Relaxed structures: P4/mbm V3B2(201) on Fm-3m Ag(110)

1 cell of V3B2(201) on 4 of Ag(110), with [010] along [1-10]; the film is strained by +1.3% and −1.4% in the plane and +0.1% along its normal. The learned potential PET-MAD placed the film on the substrate, for up to three pairs of terminations. DFT then relaxed up to 6 Å on each side of the interface, with the rest of the substrate held and the rest of the film rigid, and the same atoms of each slab alone.

The interface (32 Ag, 24 B and 36 V atoms), relaxed in r2SCAN+rVV10:
92
Lattice="5.7737 0 0 0 8.1653 0 0 0 35.84" pbc="T T F"
Ag 1.444 2.042 6.526
Ag 4.331 2.042 6.526
Ag 1.444 6.125 6.526
Ag 4.331 6.125 6.526
Ag 0.003 0.001 7.849
Ag 2.89 0.001 7.849
Ag 0.003 4.084 7.849
Ag 2.89 4.084 7.849
Ag 1.448 2.042 9.349
Ag 4.335 2.042 9.349
Ag 1.448 6.125 9.349
Ag 4.335 6.125 9.349
Ag 0.001 0.001 10.772
Ag 2.888 0.001 10.772
Ag 0.001 4.083 10.772
Ag 2.888 4.083 10.772
Ag 1.454 2.032 12.236
Ag 4.319 2.045 12.217
Ag 1.448 6.127 12.218
Ag 4.313 6.114 12.236
Ag 0.016 4.076 13.594
Ag 5.744 8.158 13.594
Ag 2.893 4.061 13.697
Ag 2.866 8.142 13.697
Ag 4.29 1.988 15.118
Ag 1.46 6.071 15.121
Ag 1.466 2.015 15.163
Ag 4.284 6.099 15.167
Ag 5.608 4.003 16.32
Ag 0.137 8.088 16.32
Ag 3.056 0.027 16.642
Ag 2.689 4.105 16.64
B 0.815 3.617 18.292
B 4.927 7.7 18.291
V 5.389 1.781 18.43
V 0.351 5.864 18.43
V 4.371 4.053 18.67
V 1.37 8.135 18.671
B 3.658 0.426 19.047
V 2.416 2.287 19.014
B 2.082 4.508 19.046
V 3.325 6.37 19.014
B 0.789 1.479 20.286
B 4.951 5.562 20.286
V 0.413 3.699 20.472
V 5.327 7.782 20.472
V 4.312 1.926 20.699
V 1.428 6.008 20.699
V 2.457 0.135 21.01
V 3.283 4.218 21.01
B 2.072 2.339 21.19
B 3.668 6.422 21.19
B 4.953 3.416 22.341
B 0.787 7.498 22.341
V 0.405 1.536 22.509
V 5.335 5.618 22.509
V 1.429 3.852 22.798
V 4.311 7.934 22.798
V 3.296 2.075 23.081
V 2.444 6.158 23.081
B 2.065 0.196 23.249
B 3.675 4.278 23.249
B 4.952 1.276 24.408
B 0.789 5.358 24.409
V 5.342 3.475 24.574
V 0.398 7.558 24.574
V 1.424 1.703 24.858
V 4.316 5.786 24.857
V 2.454 4.02 25.14
V 3.285 8.103 25.14
B 3.681 2.14 25.315
B 2.059 6.223 25.315
B 0.787 3.21 26.459
B 4.953 7.293 26.459
V 0.392 5.416 26.65
V 5.349 1.333 26.651
V 4.318 3.626 26.956
V 1.422 7.709 26.958
V 2.445 1.854 27.165
V 3.295 5.936 27.165
B 3.686 0 27.361
B 2.055 4.084 27.36
V 0.466 3.234 28.625
V 5.276 7.316 28.625
B 0.779 1.046 28.674
B 4.962 5.129 28.674
V 4.265 1.496 29.018
V 1.476 5.578 29.017
V 3.211 3.786 29.162
V 2.527 7.868 29.163
B 2.108 1.914 29.367
B 3.637 5.998 29.367

The strained slab of P4/mbm V3B2(201) alone (24 B and 36 V atoms), relaxed in r2SCAN+rVV10:
60
Lattice="5.7737 0 0 0 8.1653 0 0 0 25.6" pbc="T T F"
B 0.78 3.583 7.245
B 4.963 7.665 7.245
V 5.42 1.734 7.447
V 0.322 5.817 7.447
V 4.357 4.031 7.582
V 1.385 8.114 7.582
B 3.663 0.402 7.931
B 2.079 4.485 7.931
V 2.404 2.271 8.001
V 3.338 6.354 8.001
B 0.798 1.431 9.26
B 4.944 5.514 9.26
V 0.408 3.657 9.447
V 5.334 7.739 9.448
V 4.318 1.887 9.664
V 1.424 5.97 9.664
V 2.462 0.1 9.964
V 3.281 4.183 9.964
B 2.07 2.306 10.164
B 3.672 6.389 10.165
B 4.949 3.379 11.309
B 0.794 7.462 11.309
V 0.406 1.499 11.478
V 5.336 5.582 11.478
V 1.426 3.815 11.767
V 4.316 7.898 11.767
V 3.298 2.039 12.046
V 2.444 6.121 12.047
B 2.069 0.16 12.217
B 3.673 4.242 12.216
B 4.953 1.24 13.377
B 0.79 5.322 13.378
V 5.343 3.439 13.543
V 0.399 7.522 13.543
V 1.425 1.667 13.827
V 4.317 5.749 13.826
V 2.455 3.984 14.109
V 3.287 8.067 14.109
B 3.682 2.103 14.284
B 2.06 6.187 14.285
B 0.788 3.174 15.429
B 4.954 7.257 15.428
V 5.35 1.296 15.621
V 0.393 5.38 15.619
V 4.319 3.59 15.925
V 1.423 7.673 15.927
V 2.447 1.818 16.134
V 3.296 5.9 16.134
B 2.056 4.048 16.329
B 3.687 8.13 16.33
B 0.781 1.01 17.644
V 0.467 3.198 17.594
B 4.963 5.092 17.644
V 5.277 7.28 17.594
V 4.266 1.46 17.987
V 1.477 5.542 17.986
V 3.212 3.75 18.132
V 2.529 7.832 18.132
B 2.109 1.878 18.337
B 3.638 5.962 18.337
